Relaxed structures from a DFT study of interstitial O in a stack of amorphous ZrO2 between TiN(001) electrodes with 5.2 more O per nm²

They can include metastable forms and reference structures, such as a clean host or a free molecule. Learned potentials proposed many of the starting structures, and made any amorphous part.

A periodic cell (N65O117Ti65Zr52), relaxed in r2SCAN:
299
Lattice="10.79 0 0 0 10.79 0 -0.3467 -0.4592 28.3002" pbc="T T T"
Ti 3.325 3.318 0.016
Ti 5.029 5.823 0.033
Ti 2.502 7.518 0.002
Ti 6.664 8.236 0.034
N 10.338 0.304 0.147
N 7.892 2.011 0.144
N 5.501 3.724 0.105
N 2.92 5.432 0.108
N 0.43 7.118 0.12
Ti 4.147 9.928 0.138
N 6.241 10.337 0.122
N 3.696 1.253 0.162
N 1.332 2.992 0.194
N 9.618 4.547 0.205
N 7.105 6.176 0.151
N 8.729 8.672 0.167
N 2.127 9.524 0.247
N 4.567 7.874 0.264
Ti 10.416 0.386 2.131
N 8.328 -0.021 2.182
N 1.666 0.826 2.239
Ti 3.7 1.257 2.212
N 5.836 1.647 2.159
Ti 7.95 2.084 2.182
N 9.991 2.466 2.152
Ti 1.237 2.861 2.186
N 3.356 3.326 2.166
Ti 5.491 3.721 2.213
N 7.519 4.127 2.23
Ti 9.566 4.541 2.185
N 0.86 4.99 2.187
Ti 2.915 5.381 2.242
N 5.014 5.791 2.191
Ti 7.121 6.172 2.241
N 9.166 6.625 2.184
Ti 0.42 7.081 2.21
N 2.503 7.464 2.187
N 6.674 8.279 2.197
Ti 8.775 8.707 2.216
N 0.02 9.125 2.244
N 4.171 9.959 2.225
Ti 6.272 10.375 2.238
Ti 4.584 7.863 2.267
Ti 2.048 9.57 2.252
Ti 8.333 -0.007 4.327
N 10.401 0.409 4.321
N 3.757 1.238 4.339
Ti 5.844 1.648 4.301
N 7.918 2.061 4.309
Ti 9.986 2.471 4.342
N 1.268 2.9 4.33
Ti 3.345 3.314 4.317
N 5.428 3.724 4.316
N 9.576 4.552 4.326
Ti 0.854 4.974 4.333
N 2.928 5.388 4.331
Ti 5.004 5.799 4.316
N 7.089 6.21 4.34
Ti 9.168 6.631 4.321
N 0.438 7.052 4.339
Ti 2.499 7.465 4.348
Ti 6.679 8.293 4.301
N 8.741 8.702 4.333
Ti 4.181 9.958 4.307
N 6.255 10.365 4.332
Ti 1.671 0.825 4.383
Ti 7.512 4.128 4.357
N 4.594 7.877 4.358
Ti 0.017 9.128 4.384
N 2.099 9.543 4.37
Ti 7.919 2.06 6.412
Ti 1.264 2.902 6.441
Ti 5.41 3.72 6.41
Ti 2.926 5.408 6.426
Ti 7.104 6.217 6.444
Ti 8.701 8.69 6.447
Ti 6.217 10.358 6.446
N 8.322 -0.007 6.454
Ti 10.405 0.42 6.454
N 1.694 0.825 6.505
Ti 3.779 1.218 6.463
N 5.84 1.657 6.455
N 9.991 2.48 6.463
N 3.341 3.315 6.48
N 7.497 4.13 6.473
Ti 9.581 4.563 6.455
N 0.858 4.975 6.487
N 5.009 5.796 6.459
N 9.148 6.634 6.47
Ti 0.392 7.035 6.461
N 2.514 7.469 6.498
Ti 4.637 7.895 6.463
N 6.671 8.289 6.477
N 0.03 9.124 6.497
Ti 2.159 9.545 6.471
N 4.185 9.951 6.464
N 10.373 0.427 8.471
N 3.796 1.251 8.508
N 7.924 2.058 8.498
N 5.404 3.73 8.479
N 9.576 4.533 8.463
N 2.936 5.406 8.51
N 7.088 6.147 8.498
N 0.393 7.043 8.548
N 4.609 7.851 8.458
N 8.742 8.747 8.48
N 6.243 10.411 8.467
N 1.257 2.897 8.603
Ti -0.039 9.112 8.647
N 2.157 9.558 8.645
Ti 8.306 0.04 8.699
Ti 1.698 0.82 8.689
Ti 3.365 3.333 8.725
Ti 7.529 4.081 8.65
Ti 5.002 5.765 8.749
Ti 2.558 7.463 8.701
Ti 5.793 1.711 8.795
Ti 9.986 2.482 8.838
Ti 0.832 5.019 8.754
Ti 9.04 6.657 9.04
Ti 6.698 8.269 9.051
Ti 4.399 9.898 9.121
O 7.739 7.573 10.437
O 5.624 8.971 10.445
O 8.122 0.081 10.511
O 1.508 0.827 10.517
O 7.611 3.886 10.509
O 2.674 7.662 10.545
O 0.014 9.244 10.485
O 5.87 1.92 10.604
O 3.27 3.247 10.579
O 0.944 4.867 10.582
O 5.113 5.825 10.553
O 10.014 2.521 10.663
O 9.323 5.893 10.672
O 3.865 10.496 10.855
Zr 2.018 9.605 11.169
Zr 1.319 2.87 11.322
Zr 7.268 5.663 11.563
Zr 7.864 1.998 11.67
Zr 9.181 9.504 11.913
Zr 3.886 6.68 12.112
Zr 4.596 2.762 12.256
Zr 10.605 5.747 12.26
Zr 5.444 9.892 12.334
O 10.097 7.728 12.508
O 7.339 9.05 12.522
O 9.265 0.615 12.553
O 6.191 4.048 12.614
O 2.565 1.959 12.702
O 3.737 8.661 12.717
O 5.965 6.722 12.782
O 6.179 1.005 12.858
O 3.66 4.682 12.916
O 1.782 6.697 12.854
O 1.05 9.955 12.877
O 0.845 4.062 12.992
O 8.697 5.271 13.044
O 8.338 2.623 13.554
O 4.028 0.022 13.938
Zr 2.05 0.643 14.202
Zr 0.389 8.279 14.203
O 9.263 9.361 14.177
O 4.679 2.784 14.283
O 3.927 6.614 14.281
Zr 5.328 4.98 14.437
Zr 2.073 5.258 14.357
Zr 7.408 8.027 14.439
O 5.811 9.161 14.389
O 0.12 6.161 14.493
Zr 9.133 0.902 14.566
O 0.28 1.514 14.623
Zr 8.368 4.25 14.939
O 7.049 6.061 14.93
Zr 3.848 8.727 14.948
Zr 5.424 1.066 15.135
O 1.961 9.458 15.141
O 7.366 0.749 15.725
O 6.62 3.769 15.774
O 2.413 1.509 16.002
O 9.26 2.641 16.003
O 1.024 4.219 16.04
O 2.128 6.686 15.974
O -0.162 8.123 16.111
O 4.28 4.907 16.312
O 9.146 5.532 16.393
O 4.578 10.272 16.419
O 9.824 0.088 16.468
O 4.654 7.724 16.539
O 7.385 8.21 16.541
Zr 0.512 2.329 16.638
O 4.858 1.986 16.833
Zr 0.278 6.133 16.758
Zr 8.405 1.019 17.619
Zr 3.444 6.421 17.553
Zr 0.14 9.473 17.642
Zr 5.515 3.728 17.657
Zr 8.143 6.655 17.809
Zr 5.678 9.079 17.772
O 1.088 0.541 17.889
Zr 3.25 1.072 17.927
O 10.084 7.502 18.332
O 1.982 8.82 18.306
O 9.923 2.254 18.449
O 7.233 2.597 18.401
O 6.762 5.33 18.444
O 6.995 -0.192 18.465
O 1.899 2.772 18.491
O 1.537 5.916 18.461
O 4.193 4.994 18.866
O 9.479 5.227 19.018
O 4.489 7.726 19
O 4.444 10.418 18.975
O 7.177 7.935 19.148
O 9.678 10.275 19.103
O 4.425 2.371 19.167
Zr 0.382 1.327 19.817
Zr 8.308 3.765 19.844
O 2.341 0.505 19.996
Zr 2.911 3.826 19.953
Zr 0.125 6.488 20.017
Zr 3.071 9.109 20.007
Zr 5.97 1.01 20.094
Zr 5.844 6.649 20.429
Zr 8.106 9.367 20.476
O 7.948 0.697 20.769
O 6.554 2.917 20.797
O 1.347 8.077 20.83
O 6.115 9.783 20.838
O 7.506 5.339 21.004
O 9.52 7.795 20.974
O 1.371 2.689 21.132
O 9.592 2.772 21.114
O 1.906 5.32 21.142
O 4.191 7.803 21.464
O 0.107 0.282 21.608
O 3.776 3.093 21.609
O 4.795 5.373 21.594
O 10.142 5.425 21.58
O 6.884 7.688 21.809
O 4.958 0.882 21.892
Zr 2.902 1.224 21.933
O 3.106 9.943 21.94
Zr 0.315 9.028 22.321
Zr 5.685 3.644 22.439
O 8.895 9.719 22.422
Zr 8.969 1.188 22.486
Zr 0.394 4.016 22.495
Zr 3.06 6.367 22.531
Zr 8.438 6.483 22.506
Zr 5.101 9.477 22.607
O 7.591 2.499 23.32
O 2.051 7.844 23.516
O 6.821 5.068 23.599
O 10.094 7.717 23.605
O 2.223 1.864 23.742
O 10.331 2.583 23.684
O 1.473 5.157 23.882
O 1.078 10.099 23.901
O 9.513 5.094 23.953
O 6.694 9.938 23.981
O 4.93 2.817 24.081
O 4.013 5.542 24.109
O 7.659 7.341 24.3
O 4.866 8.065 24.262
O 4.079 -0.317 24.357
O 9.445 0.308 24.36
Zr 8.604 9.183 24.542
Zr 0.501 1.075 24.762
Zr 8.165 3.758 24.757
Zr 5.83 6.378 24.953
Zr 2.4 9.098 25.105
Zr 3.869 1.657 25.162
Zr -0.304 6.366 25.301
Zr 2.69 5.086 25.675
Zr 5.677 9.712 25.749
O 2.206 0.616 26.021
O 6.671 4.321 26.081
O 9.812 8.136 26.102
O 1.929 7.056 26.233
O 5.383 0.942 26.414
O 3.058 3.171 26.376
O 0.646 4.723 26.368
O 8.906 5.738 26.424
O 7.766 10.035 26.354
O 8.56 2.763 26.48
O 4.495 5.67 26.51
O 6.226 7.795 26.494
O 0.754 9.683 26.481
O -0.097 1.44 26.623
O 3.817 9.25 26.591
Ti 1.302 0.331 27.692
Ti 7.168 3.707 27.725
Ti -0.289 8.71 27.801
Ti 9.562 2.065 27.966
Ti 0.533 4.538 28.209
Ti 8.802 6.16 28.186
Ti 7.949 10.225 28.163
Ti 5.518 1.215 28.285

A periodic cell (N65O117Ti65Zr52), relaxed in r2SCAN:
299
Lattice="10.79 0 0 0 10.79 0 -0.3467 -0.4592 28.3002" pbc="T T T"
Ti 5.842 1.63 0.013
Ti 3.341 3.334 -0.003
Ti 5.018 5.816 0.03
N 10.269 0.196 0.081
N 7.812 1.881 0.106
N 5.511 3.702 0.096
N 2.894 5.405 0.086
N 7.081 6.156 0.145
N 0.4 7.07 0.107
Ti 2.466 7.453 0.072
Ti 6.598 8.176 0.062
Ti 4.119 9.882 0.15
N 6.174 10.283 0.122
Ti 8.201 10.538 0.15
N 3.67 1.205 0.16
N 1.459 2.976 0.192
N 9.565 4.657 0.172
N 8.687 8.611 0.194
N 2.086 9.487 0.247
N 4.532 7.84 0.264
Ti 10.393 0.381 2.085
Ti 7.967 2.068 2.097
Ti 1.196 2.832 2.111
Ti 9.543 4.498 2.085
N 1.631 0.797 2.195
Ti 3.661 1.231 2.202
N 5.813 1.612 2.159
N 9.972 2.439 2.239
N 3.35 3.298 2.172
Ti 5.48 3.688 2.206
N 7.506 4.09 2.191
N 0.828 4.943 2.155
Ti 2.889 5.335 2.223
N 4.989 5.757 2.181
Ti 7.099 6.139 2.249
N 9.139 6.589 2.197
Ti 0.384 7.03 2.19
N 2.467 7.426 2.175
N 6.633 8.237 2.208
Ti 8.759 8.637 2.25
N -0.013 9.091 2.244
Ti 2.006 9.538 2.247
N 4.125 9.922 2.227
N 8.295 10.725 2.191
Ti 4.55 7.821 2.277
Ti 6.204 10.336 2.259
Ti 8.306 -0.027 4.293
N 10.377 0.382 4.308
N 3.731 1.213 4.33
Ti 5.818 1.627 4.287
N 7.895 2.034 4.288
Ti 9.968 2.445 4.345
N 1.245 2.873 4.309
Ti 3.317 3.288 4.308
N 5.408 3.697 4.305
Ti 7.505 4.097 4.349
N 9.555 4.523 4.312
Ti 0.822 4.93 4.334
N 2.898 5.356 4.318
Ti 4.979 5.763 4.308
N 7.067 6.179 4.335
Ti 9.149 6.6 4.321
N 0.411 7.019 4.33
Ti 2.467 7.429 4.327
Ti 6.653 8.257 4.301
N 8.714 8.668 4.34
Ti 4.152 9.933 4.297
N 6.223 10.337 4.343
Ti 1.64 0.81 4.379
N 4.567 7.847 4.357
Ti -0.008 9.101 4.378
N 2.07 9.517 4.364
N 8.298 -0.03 6.444
N 5.819 1.635 6.443
Ti 7.895 2.038 6.415
Ti 1.241 2.88 6.443
Ti 5.39 3.693 6.4
Ti 2.907 5.388 6.416
N 4.986 5.772 6.45
Ti 7.077 6.188 6.431
Ti 8.683 8.672 6.441
Ti 6.194 10.338 6.441
Ti 10.384 0.395 6.453
N 1.669 0.804 6.499
Ti 3.753 1.191 6.454
N 9.966 2.457 6.461
N 3.318 3.293 6.47
N 7.477 4.103 6.464
Ti 9.557 4.54 6.459
N 0.834 4.952 6.48
N 9.127 6.607 6.466
Ti 0.373 7.011 6.453
N 2.49 7.445 6.488
Ti 4.608 7.875 6.455
N 6.646 8.267 6.473
N 0.006 9.104 6.491
Ti 2.127 9.524 6.462
N 4.159 9.929 6.458
N 4.585 7.832 8.449
N 10.347 0.409 8.466
N 3.776 1.235 8.502
N 7.903 2.038 8.492
N 5.383 3.71 8.47
N 9.554 4.515 8.46
N 2.914 5.388 8.5
N 7.064 6.125 8.484
N 0.373 7.029 8.542
N 8.718 8.727 8.479
N 6.222 10.397 8.463
N 1.234 2.882 8.605
Ti 7.505 4.068 8.631
Ti -0.059 9.09 8.637
N 2.134 9.542 8.643
Ti 8.285 0.021 8.705
Ti 1.676 0.805 8.672
Ti 3.345 3.316 8.707
Ti 0.814 5.002 8.735
Ti 4.978 5.746 8.735
Ti 2.537 7.448 8.696
Ti 5.771 1.695 8.792
Ti 9.963 2.466 8.829
Ti 9.016 6.644 9.02
Ti 6.668 8.248 9.034
Ti 4.377 9.885 9.11
O 7.692 7.54 10.422
O 5.599 8.956 10.44
O 8.108 0.081 10.519
O 1.49 0.821 10.512
O 7.598 3.885 10.502
O 5.095 5.815 10.54
O 2.662 7.662 10.542
O -0.005 9.23 10.486
O 5.855 1.916 10.607
O 3.256 3.245 10.571
O 0.929 4.863 10.575
O 9.994 2.518 10.659
O 9.321 5.905 10.662
O 3.853 10.496 10.847
Zr 2 9.61 11.153
Zr 1.304 2.872 11.304
Zr 7.262 5.664 11.541
Zr 7.856 2.019 11.667
Zr 9.192 9.532 11.918
Zr 3.886 6.697 12.094
Zr 4.584 2.787 12.242
Zr 10.6 5.755 12.245
Zr 5.444 9.907 12.313
O 10.055 7.732 12.538
O 7.343 9.055 12.508
O 9.266 0.642 12.555
O 6.186 4.058 12.605
O 2.56 1.972 12.694
O 3.746 8.677 12.714
O 5.941 6.71 12.768
O 6.18 1.018 12.867
O 3.654 4.708 12.905
O 1.765 6.733 12.86
O 1.034 9.957 12.871
O 0.851 4.082 12.986
O 8.704 5.257 13.024
O 8.326 2.642 13.563
O 4.028 0.04 13.935
Zr 2.049 0.657 14.187
Zr 0.391 8.284 14.199
O 9.258 9.397 14.188
O 4.681 2.818 14.278
Zr 2.072 5.281 14.344
O 3.92 6.638 14.277
Zr 5.344 5.025 14.412
Zr 7.432 8.077 14.434
O 5.822 9.196 14.384
O 0.117 6.167 14.504
Zr 9.131 0.934 14.565
O 0.283 1.535 14.619
Zr 8.388 4.291 14.931
O 7.077 6.11 14.898
Zr 3.857 8.756 14.929
Zr 5.428 1.104 15.114
O 1.965 9.475 15.139
O 7.367 0.784 15.74
O 6.637 3.827 15.768
O 2.435 1.538 15.977
O 9.273 2.676 16.004
O 1.031 4.246 16.038
O 2.133 6.706 15.983
O -0.157 8.139 16.111
O 4.313 4.963 16.312
O 9.143 5.582 16.4
O 4.586 10.329 16.426
O 9.833 0.122 16.469
O 4.669 7.779 16.533
Zr 0.533 2.353 16.622
O 7.394 8.262 16.551
O 4.885 2.041 16.828
Zr 0.287 6.142 16.76
Zr 3.472 6.474 17.541
Zr 8.428 1.075 17.616
Zr 5.539 3.786 17.645
Zr 0.162 9.508 17.623
Zr 8.168 6.722 17.818
Zr 5.708 9.143 17.757
O 1.116 0.568 17.864
Zr 3.289 1.114 17.901
O 10.111 7.571 18.348
O 2.008 8.849 18.31
O 9.95 2.301 18.449
O 7.253 2.652 18.415
O 1.93 2.809 18.442
O 6.79 5.394 18.449
O 7.038 -0.132 18.51
O 1.563 5.929 18.476
O 4.215 5.048 18.858
O 9.514 5.295 19.003
O 4.536 7.788 18.996
O 4.492 10.474 18.982
O 9.72 10.343 19.106
O 4.436 2.42 19.174
O 7.228 8.026 19.171
Zr 0.403 1.327 19.784
Zr 8.323 3.853 19.835
Zr 2.895 3.894 19.901
O 2.372 0.541 19.96
Zr 0.178 6.578 19.997
Zr 3.106 9.175 20.002
Zr 6.004 1.094 20.097
Zr 5.881 6.749 20.442
Zr 8.127 9.461 20.515
O 8.002 0.781 20.821
O 6.575 3.003 20.8
O 1.408 8.113 20.831
O 6.153 9.89 20.894
O 7.54 5.438 20.995
O 9.577 7.952 21.017
O 1.376 2.738 21.083
O 9.584 2.887 21.147
O 1.923 5.37 21.149
O 10.168 5.543 21.541
O 4.229 7.895 21.466
O 0.151 0.315 21.581
O 3.764 3.208 21.596
O 4.826 5.478 21.602
O 6.955 7.799 21.807
O 4.972 0.997 21.894
Zr 2.925 1.307 21.879
O 3.117 10.028 21.948
Zr 0.347 9.073 22.316
Zr 5.654 3.708 22.422
Zr 0.402 4.099 22.441
Zr 9.004 1.316 22.525
Zr 3.076 6.44 22.534
Zr 8.483 6.564 22.493
Zr 5.1 9.54 22.644
O 8.978 9.885 22.589
O 7.645 2.601 23.326
O 2.054 7.944 23.493
O 10.464 2.562 23.607
O 6.791 5.153 23.584
O 10.105 7.749 23.604
O 2.315 1.868 23.729
O 9.542 5.116 23.88
O 1.457 5.226 23.865
O 6.709 9.961 24.049
O 0.942 10.145 23.957
O 5.007 2.872 24.101
O 3.992 5.561 24.099
O 4.887 8.073 24.219
O 7.682 7.388 24.307
O 4.1 -0.311 24.382
Zr 8.614 9.17 24.565
O 9.337 0.523 24.745
Zr 8.089 3.958 24.746
Zr 0.628 1.15 24.781
Zr 5.792 6.415 24.977
Zr 3.935 1.684 25.154
Zr 2.344 9.128 25.159
Zr -0.258 6.381 25.287
Zr 2.67 5.099 25.674
Zr 5.661 9.72 25.791
O 2.247 0.648 26.033
O 6.651 4.459 26.122
O 9.809 8.149 26.109
O 1.841 7.057 26.169
O 8.299 2.673 26.319
O 3.085 3.182 26.339
O 0.626 4.666 26.326
O 8.917 5.723 26.328
O 5.394 0.931 26.416
O 7.832 10.162 26.438
O 4.447 5.725 26.503
O 6.248 7.823 26.491
O 0.763 9.725 26.498
Ti 8.954 1.023 26.639
O -0.071 1.494 26.649
O 3.796 9.2 26.577
Ti 1.321 0.357 27.765
Ti 7.13 3.713 27.763
Ti -0.276 8.708 27.8
Ti 8.777 6.153 28.131
Ti 0.416 4.404 28.154

A periodic cell (N65O117Ti65Zr52), relaxed in r2SCAN:
299
Lattice="10.79 0 0 0 10.79 0 -0.3467 -0.4592 28.3002" pbc="T T T"
Ti 5.756 1.712 0.017
Ti 3.316 3.38 0.023
Ti 5.044 5.799 0.038
Ti 6.565 8.205 -0.003
N 7.934 2.051 0.115
N 1.298 2.974 0.147
N 2.934 5.461 0.108
N 7.078 6.161 0.125
N 0.431 7.108 0.073
Ti 2.562 7.509 0.143
N 8.55 8.372 0.065
N 9.437 9.383 0.123
N 6.252 10.367 0.081
O 10.58 0.718 0.163
N 3.735 1.261 0.199
N 5.43 3.729 0.168
N 9.608 4.524 0.163
N 4.555 7.878 0.243
Ti 4.162 9.948 0.153
N 2.135 9.544 0.255
Ti 8.841 8.778 2.041
N 8.345 0.034 2.161
Ti 10.448 0.447 2.216
N 1.696 0.859 2.222
N 5.844 1.668 2.171
Ti 7.972 2.087 2.205
N 10.004 2.516 2.213
Ti 1.258 2.913 2.238
N 3.348 3.348 2.174
N 7.519 4.15 2.193
Ti 9.593 4.575 2.22
N 0.865 5.018 2.176
N 5.02 5.812 2.193
N 9.177 6.648 2.186
Ti 0.405 7.101 2.203
N 2.512 7.488 2.197
N 6.681 8.304 2.183
N 4.188 9.977 2.232
Ti 6.294 10.379 2.235
Ti 3.722 1.284 2.26
Ti 5.457 3.75 2.262
Ti 2.922 5.397 2.264
Ti 7.131 6.23 2.254
Ti 4.6 7.87 2.28
N 0.074 9.164 2.34
Ti 2.054 9.594 2.275
Ti 8.337 0.017 4.319
N 10.416 0.439 4.308
Ti 5.858 1.671 4.307
N 7.93 2.088 4.312
Ti 10.001 2.515 4.34
N 1.283 2.93 4.345
Ti 3.351 3.341 4.324
N 5.438 3.751 4.336
Ti 7.529 4.154 4.34
N 9.585 4.589 4.327
Ti 0.855 5.015 4.339
N 2.939 5.416 4.348
Ti 5.027 5.831 4.321
N 7.103 6.241 4.34
Ti 9.171 6.672 4.314
N 0.449 7.077 4.339
Ti 2.515 7.5 4.339
Ti 6.695 8.328 4.288
N 8.754 8.733 4.284
Ti 4.204 9.976 4.308
N 6.27 10.391 4.326
Ti 1.699 0.843 4.389
N 3.773 1.263 4.358
N 4.616 7.904 4.361
Ti 0.036 9.131 4.389
N 2.117 9.57 4.384
N 8.335 0.018 6.448
Ti 10.415 0.444 6.436
Ti 7.927 2.087 6.409
Ti 1.279 2.931 6.441
Ti 5.425 3.754 6.412
Ti 2.941 5.433 6.435
Ti 7.118 6.258 6.437
Ti 6.235 10.381 6.44
N 1.707 0.851 6.509
Ti 3.794 1.245 6.468
N 5.855 1.684 6.461
N 10 2.509 6.464
N 3.354 3.343 6.489
N 7.508 4.162 6.472
Ti 9.59 4.588 6.454
N 0.869 5.003 6.492
N 5.023 5.827 6.469
N 9.159 6.666 6.466
Ti 0.398 7.061 6.464
N 2.525 7.494 6.498
Ti 4.647 7.917 6.469
N 6.689 8.316 6.465
Ti 8.714 8.721 6.461
N 0.037 9.151 6.497
Ti 2.175 9.572 6.479
N 4.197 9.975 6.466
N 10.384 0.455 8.463
N 3.811 1.274 8.511
N 7.936 2.086 8.495
N 5.418 3.76 8.485
N 9.587 4.56 8.459
N 2.95 5.433 8.512
N 7.105 6.19 8.521
N 4.62 7.878 8.458
N 8.752 8.777 8.465
N 6.252 10.428 8.462
N 1.267 2.923 8.605
N 0.401 7.068 8.551
Ti -0.022 9.146 8.639
N 2.163 9.581 8.644
Ti 8.323 0.068 8.672
Ti 1.701 0.849 8.677
Ti 3.386 3.358 8.726
Ti 7.538 4.11 8.654
Ti 0.837 5.039 8.746
Ti 5.018 5.798 8.748
Ti 2.563 7.483 8.706
Ti 5.806 1.734 8.785
Ti 9.992 2.503 8.825
Ti 9.059 6.688 9.035
Ti 6.718 8.307 9.063
Ti 4.41 9.922 9.113
O 5.627 8.996 10.449
O 8.12 0.095 10.492
O 1.509 0.852 10.513
O 7.606 3.906 10.512
O 2.678 7.681 10.547
O 7.799 7.66 10.461
O 0.01 9.275 10.478
O 5.891 1.935 10.605
O 3.284 3.265 10.583
O 0.939 4.883 10.58
O 5.134 5.861 10.566
O 10.004 2.532 10.66
O 9.299 5.894 10.669
O 3.86 10.514 10.857
Zr 2.007 9.629 11.155
Zr 1.325 2.885 11.306
Zr 7.891 1.995 11.628
Zr 7.259 5.689 11.552
Zr 9.129 9.475 11.872
Zr 3.884 6.697 12.111
Zr 10.588 5.748 12.247
Zr 4.608 2.776 12.252
Zr 5.41 9.916 12.336
O 9.246 0.588 12.54
O 10.101 7.736 12.468
O 7.293 9.084 12.535
O 6.182 4.083 12.633
O 2.559 1.976 12.702
O 3.723 8.669 12.724
O 1.775 6.7 12.844
O 5.984 6.762 12.807
O 6.133 1.026 12.869
O 3.653 4.697 12.91
O 1.054 9.968 12.873
O 0.832 4.066 12.985
O 8.675 5.292 13.049
O 8.336 2.615 13.534
O 3.993 0.026 13.946
Zr 2.025 0.654 14.187
Zr 0.363 8.295 14.176
O 9.236 9.339 14.156
O 4.664 2.804 14.288
Zr 2.059 5.262 14.333
O 3.92 6.622 14.279
Zr 5.309 4.988 14.445
Zr 7.354 8.021 14.421
O 5.779 9.186 14.415
Zr 9.105 0.881 14.548
O 0.099 6.17 14.472
O 0.244 1.498 14.636
Zr 8.336 4.234 14.922
O 7.024 6.054 14.962
Zr 3.811 8.733 14.95
Zr 5.389 1.072 15.122
O 1.927 9.466 15.146
O 7.331 0.764 15.71
O 6.6 3.77 15.799
O 2.392 1.518 15.994
O 9.226 2.624 16.002
O 0.998 4.213 16.021
O 2.111 6.682 15.956
O -0.187 8.123 16.086
O 4.261 4.914 16.325
O 9.123 5.493 16.392
O 4.527 10.29 16.441
O 9.764 0.059 16.474
O 4.609 7.729 16.543
O 7.343 8.199 16.538
Zr 0.497 2.335 16.631
Zr 0.242 6.142 16.71
O 4.827 1.996 16.828
Zr 8.361 1.054 17.584
Zr 3.398 6.412 17.555
Zr 0.106 9.461 17.621
Zr 5.475 3.727 17.662
Zr 8.089 6.622 17.785
Zr 5.656 9.061 17.766
O 1.08 0.505 17.865
Zr 3.247 1.037 17.904
O 10.021 7.479 18.294
O 1.951 8.782 18.297
O 9.913 2.228 18.437
O 7.202 2.618 18.433
O 1.466 5.92 18.424
O 6.983 -0.191 18.457
O 1.878 2.729 18.504
O 6.672 5.361 18.518
O 4.124 4.968 18.877
O 9.36 5.222 19.036
O 4.459 7.7 18.996
O 4.427 10.385 18.986
O 7.142 7.923 19.135
O 9.711 10.244 19.143
O 4.423 2.338 19.168
Zr 0.376 1.281 19.785
Zr 8.268 3.731 19.897
O 2.331 0.474 20.001
Zr 2.922 3.735 19.986
Zr 0.081 6.476 19.965
Zr 3.023 9.091 19.986
Zr 5.942 0.981 20.113
Zr 5.808 6.592 20.396
Zr 8.104 9.349 20.431
O 7.942 0.686 20.752
O 1.298 8.041 20.811
O 6.123 9.759 20.844
O 6.516 2.851 20.881
O 9.438 7.743 20.927
O 1.351 2.64 21.141
O 9.581 2.744 21.124
O 7.448 5.226 21.124
O 1.891 5.26 21.115
O 4.15 7.786 21.444
O 10.138 5.393 21.52
O 0.121 0.268 21.625
O 3.761 3.01 21.65
O 4.777 5.331 21.616
O 6.836 7.612 21.781
O 4.86 0.768 21.876
Zr 2.81 1.179 22
O 2.97 9.879 21.969
Zr 8.457 6.493 22.445
Zr 0.371 9.037 22.352
O 8.864 9.699 22.399
Zr 8.985 1.131 22.46
Zr 5.71 3.654 22.528
Zr 0.369 3.991 22.469
Zr 3.013 6.336 22.461
Zr 5.041 9.505 22.565
O 7.613 2.422 23.386
O 1.944 7.792 23.439
O 10.063 7.683 23.516
O 10.28 2.55 23.672
O 2.083 1.847 23.805
O 6.78 4.907 23.904
O 9.519 5.037 23.857
O 1.441 5.155 23.866
O 6.61 9.911 23.953
O 1.101 10.118 23.965
O 4.819 2.758 24.058
O 3.978 5.602 24.081
O 7.612 7.335 24.224
O 4.655 8.149 24.266
O 3.966 -0.232 24.37
O 9.447 0.234 24.358
Zr 8.54 9.161 24.5
Zr 8.394 3.565 24.798
Zr 0.406 1.103 24.911
Zr 5.771 6.488 24.886
Zr 2.471 9.007 24.987
Zr 3.743 1.716 25.216
Zr -0.26 6.304 25.168
Zr 2.728 5.172 25.684
Zr 5.609 9.808 25.75
O 9.91 8.119 25.962
O 9.769 2.232 26.242
O 1.94 7.147 26.172
O 1.919 1.183 26.299
O 0.705 4.768 26.34
O 8.923 5.654 26.266
O 7.727 10.073 26.296
O 5.295 0.99 26.425
O 3.178 3.337 26.399
O 7.156 3.546 26.375
O 6.142 7.867 26.423
O 4.651 5.617 26.465
O 0.832 9.94 26.453
O 3.738 9.373 26.589
Ti 0.004 8.606 27.541
Ti 1.454 0.365 27.946
Ti 8.757 5.986 28.05
Ti 7.834 -0.374 28.099
Ti 9.735 2.17 28.053
Ti 7.107 3.624 28.135
Ti 0.55 4.594 28.195
